Relaxed structures: Fm-3m PrH2(111) on R-3m KPrTe2(10-14)

10 cells of PrH2(111) on 3 of KPrTe2(10-14), with [2-31] along [3-2-1-1]; the film is strained by +3.9% and −2.4% in the plane and −0.3% along its normal. The learned potential PET-MAD placed the film on the substrate, for up to three pairs of terminations. DFT then relaxed up to 6 Å on each side of the interface, with the rest of the substrate held and the rest of the film rigid, and the same atoms of each slab alone.

The interface (80 H, 21 K, 61 Pr and 42 Te atoms), relaxed in r2SCAN+rVV10:
204
Lattice="4.6261 9.7197 0 -9.2523 9.7197 0 0 0 48" pbc="T T F"
Te -6.934 8.751 6.858
Te -2.307 8.751 6.858
Te 2.319 8.751 6.858
K -4.62 6.1 7.019
K 0.006 6.1 7.019
K -4.62 15.819 7.019
Te -2.312 3.392 7.176
Te -6.938 13.112 7.176
Te -2.312 13.112 7.176
Pr 0.004 1.121 7.256
Pr -4.623 10.84 7.256
Pr 0.004 10.84 7.256
Te -0.001 1.257 10.383
Pr -2.313 3.522 10.409
K -6.939 8.35 10.397
K -2.313 8.35 10.397
K 2.313 8.35 10.397
Te -4.627 10.977 10.383
Te -0.001 10.977 10.383
Pr -6.939 13.242 10.409
Pr -2.313 13.242 10.409
Te -4.63 5.741 10.541
Te -0.004 5.741 10.541
Te -4.63 15.461 10.541
Te -2.313 3.548 13.663
Te -6.939 13.267 13.663
Te -2.313 13.267 13.663
K 0 0.912 13.798
Pr -4.626 5.772 13.798
Pr 0 5.772 13.798
K -4.626 10.632 13.798
K 0 10.632 13.798
Pr -4.626 15.492 13.798
Te -6.939 7.997 13.933
Te -2.313 7.997 13.933
Te 2.313 7.997 13.933
Te -4.626 5.75 17.01
Te 0 5.75 17.01
Te -4.626 15.469 17.01
K -2.313 3.114 17.145
Pr -6.939 7.974 17.145
Pr -2.313 7.974 17.145
Pr 2.313 7.974 17.145
K -6.939 12.834 17.145
K -2.313 12.834 17.145
Te 0 0.479 17.28
Te -4.626 10.199 17.28
Te 0 10.199 17.28
Te -6.939 7.951 20.357
Te -2.313 7.951 20.357
Te 2.313 7.951 20.357
Pr 0 0.456 20.492
K -4.626 5.316 20.492
K 0 5.316 20.492
Pr -4.626 10.176 20.492
Pr 0 10.176 20.492
K -4.626 15.036 20.492
Te -2.313 2.681 20.627
Te -6.939 12.401 20.627
Te -2.313 12.401 20.627
Te -0.032 0.475 23.718
Te -4.619 10.187 23.714
K -2.313 7.554 23.811
Te 0 10.208 23.756
Pr -2.315 12.403 23.78
Pr -2.319 2.739 23.859
Te 0.019 4.964 23.921
K -6.972 7.559 23.856
K 2.319 7.56 23.863
Pr -6.955 12.418 23.864
Te -4.677 4.935 24.007
Te -4.614 14.625 24.051
K -0.042 0.08 27.026
K -4.673 9.704 27.011
Pr 0.025 4.99 27.076
K 0.033 9.799 27.124
Pr -4.583 5.065 27.165
Te -7.054 12.277 27.162
Pr -4.828 14.496 27.224
Te -2.296 2.827 27.263
Te -2.293 7.235 27.313
Te 2.421 7.226 27.922
Te -2.212 12.404 27.875
Te -2.494 16.646 27.962
H 0.008 4.689 29.482
H -3.892 5.441 29.521
H -5.327 13.717 29.481
H -4.62 9.532 29.628
H -8.426 10.329 29.629
H -0.829 8.631 29.785
H 1.81 11.218 29.97
Pr -0.672 2.319 30.419
Pr -1.554 6.334 30.439
Pr -6.206 11.171 30.412
Pr 0.336 12.956 30.429
Pr 2.184 5.292 30.546
Pr -5.188 7.27 30.524
Pr -2.448 10.198 30.513
Pr -3.247 14.125 30.527
Pr -4.303 17.893 30.482
Pr 1.261 9.1 30.645
H -2.161 4.054 31.155
H 0.543 6.859 31.242
H -3.052 7.984 31.2
H -6.761 8.995 31.174
H 3.476 9.867 31.218
H -0.249 10.749 31.224
H -4.072 11.878 31.153
H -7.736 12.809 31.152
H -1.04 14.748 31.214
H -4.894 15.6 31.179
H -1.794 12.398 31.264
H -2.708 16.351 31.341
H 2.838 7.485 31.372
H -0.608 2.422 32.773
H -1.539 6.306 32.813
H -5.215 7.3 32.847
H -2.447 10.242 32.828
H -6.16 11.193 32.766
H 0.329 13.109 32.797
H -4.278 17.963 32.805
H 2.174 5.345 32.869
H 1.279 9.205 32.92
H -3.342 14.098 32.856
Pr -2.138 4.091 33.602
Pr -3.043 8.001 33.632
Pr -6.742 9.012 33.649
Pr -4.026 11.88 33.636
Pr -7.698 12.833 33.606
Pr 0.598 6.991 33.677
Pr 3.445 9.959 33.675
Pr -0.262 10.888 33.667
Pr -1.164 14.807 33.676
Pr -4.914 15.743 33.676
H 0.013 4.777 34.433
H -3.65 5.78 34.437
H 2.812 7.695 34.426
H -4.591 9.676 34.435
H -8.285 10.646 34.44
H 1.899 11.597 34.438
H -1.815 12.564 34.41
H -5.542 13.549 34.438
H -2.733 16.471 34.416
H -0.899 8.686 34.452
H -2.134 4.12 35.983
H 0.642 7.036 35.983
H -3.059 8.008 35.983
H -6.76 8.98 35.983
H 3.418 9.952 35.983
H -0.283 10.924 35.983
H -3.984 11.896 35.983
H -7.685 12.868 35.983
H -1.208 14.812 35.983
H -4.909 15.784 35.983
Pr 0.033 4.827 36.828
Pr -3.668 5.799 36.828
Pr 2.809 7.743 36.828
Pr -0.892 8.715 36.828
Pr -4.593 9.687 36.828
Pr -8.294 10.659 36.828
Pr 1.884 11.631 36.828
Pr -1.817 12.603 36.828
Pr -5.518 13.575 36.828
Pr -2.743 16.491 36.828
H -0.576 2.603 37.693
H 2.2 5.519 37.693
H -1.501 6.491 37.693
H -5.202 7.463 37.693
H 1.274 9.407 37.693
H -2.427 10.379 37.693
H -6.128 11.351 37.693
H 0.349 13.295 37.693
H -3.352 14.267 37.693
H -4.277 18.155 37.693
H 0.042 4.838 39.28
H -3.659 5.81 39.28
H 2.818 7.754 39.28
H -0.883 8.726 39.28
H -4.584 9.698 39.28
H -8.285 10.67 39.28
H 1.892 11.642 39.28
H -1.808 12.614 39.28
H -5.509 13.586 39.28
H -2.734 16.502 39.28
Pr -0.574 2.62 40.037
Pr 2.202 5.536 40.037
Pr -1.499 6.508 40.037
Pr -5.2 7.479 40.037
Pr 1.276 9.424 40.037
Pr -2.425 10.395 40.037
Pr -6.125 11.367 40.037
Pr 0.351 13.311 40.037
Pr -3.35 14.283 40.037
Pr -4.275 18.171 40.037
H -2.109 4.278 40.962
H 0.666 7.194 40.962
H -3.035 8.166 40.962
H -6.736 9.138 40.962
H 3.442 10.11 40.962
H -0.259 11.082 40.962
H -3.96 12.054 40.962
H -7.661 13.026 40.962
H -1.184 14.97 40.962
H -4.885 15.942 40.962

The strained slab of Fm-3m PrH2(111) alone (80 H and 40 Pr atoms), relaxed in r2SCAN+rVV10:
120
Lattice="4.6261 9.7197 0 -9.2523 9.7197 0 0 0 25.6" pbc="T T F"
H 0.014 4.655 7.187
H -3.687 5.627 7.187
H 2.789 7.571 7.187
H -0.911 8.543 7.187
H -4.612 9.515 7.187
H -8.313 10.487 7.187
H 1.864 11.459 7.187
H -1.837 12.431 7.187
H -5.538 13.402 7.187
H -2.762 16.319 7.187
Pr -0.599 2.421 8.126
Pr 2.177 5.337 8.126
Pr -1.524 6.309 8.126
Pr -5.225 7.281 8.126
Pr 1.251 9.225 8.126
Pr -2.449 10.197 8.126
Pr -6.151 11.169 8.126
Pr 0.326 13.113 8.126
Pr -3.375 14.085 8.126
Pr -4.3 17.973 8.126
H -2.135 4.092 8.798
H 0.641 7.008 8.799
H -3.06 7.98 8.799
H -6.761 8.952 8.799
H 3.417 9.924 8.799
H -0.284 10.896 8.798
H -3.985 11.868 8.799
H -7.686 12.84 8.799
H -1.209 14.784 8.799
H -4.91 15.756 8.798
H -0.592 2.46 10.422
H 2.184 5.376 10.422
H -1.517 6.348 10.422
H -5.218 7.32 10.422
H 1.259 9.264 10.422
H -2.442 10.236 10.422
H -6.143 11.208 10.422
H 0.333 13.152 10.422
H -3.367 14.124 10.422
H -4.293 18.012 10.422
Pr -2.128 4.129 11.222
Pr 0.648 7.045 11.222
Pr -3.053 8.017 11.222
Pr -6.754 8.989 11.222
Pr 3.423 9.961 11.222
Pr -0.278 10.933 11.222
Pr -3.978 11.905 11.222
Pr -7.679 12.877 11.222
Pr -1.203 14.821 11.222
Pr -4.904 15.793 11.222
H 0.038 4.824 12.045
H -3.663 5.796 12.045
H 2.814 7.74 12.045
H -0.887 8.712 12.045
H -4.588 9.684 12.045
H -8.289 10.656 12.045
H 1.888 11.628 12.045
H -1.812 12.6 12.045
H -5.513 13.572 12.045
H -2.738 16.488 12.045
H -2.126 4.141 13.594
H 0.649 7.057 13.594
H -3.051 8.029 13.594
H -6.752 9.001 13.594
H 3.425 9.973 13.594
H -0.276 10.945 13.594
H -3.977 11.917 13.594
H -7.678 12.889 13.594
H -1.201 14.833 13.594
H -4.902 15.805 13.594
Pr 0.041 4.848 14.44
Pr -3.66 5.82 14.44
Pr 2.816 7.764 14.44
Pr -0.885 8.736 14.44
Pr -4.586 9.708 14.44
Pr -8.287 10.68 14.44
Pr 1.891 11.652 14.44
Pr -1.81 12.624 14.44
Pr -5.511 13.596 14.44
Pr -2.735 16.512 14.44
H -0.569 2.624 15.305
H 2.207 5.54 15.305
H -1.494 6.512 15.305
H -5.195 7.484 15.305
H 1.282 9.428 15.305
H -2.419 10.4 15.305
H -6.12 11.372 15.305
H 0.357 13.316 15.305
H -3.344 14.288 15.305
H -4.27 18.176 15.305
H 0.05 4.859 16.892
H -3.651 5.831 16.892
H 2.825 7.775 16.892
H -0.876 8.747 16.892
H -4.577 9.719 16.892
H -8.277 10.691 16.892
H 1.9 11.663 16.892
H -1.801 12.635 16.892
H -5.502 13.607 16.892
H -2.726 16.523 16.892
Pr -0.567 2.641 17.648
Pr 2.209 5.557 17.648
Pr -1.492 6.528 17.648
Pr -5.193 7.5 17.648
Pr 1.284 9.444 17.648
Pr -2.417 10.416 17.648
Pr -6.118 11.388 17.648
Pr 0.359 13.332 17.648
Pr -3.342 14.304 17.648
Pr -4.267 18.192 17.648
H -2.102 4.299 18.574
H 0.674 7.215 18.574
H -3.027 8.187 18.574
H -6.728 9.159 18.574
H 3.449 10.131 18.574
H -0.252 11.103 18.574
H -3.952 12.075 18.574
H -7.653 13.047 18.574
H -1.177 14.991 18.574
H -4.878 15.963 18.574
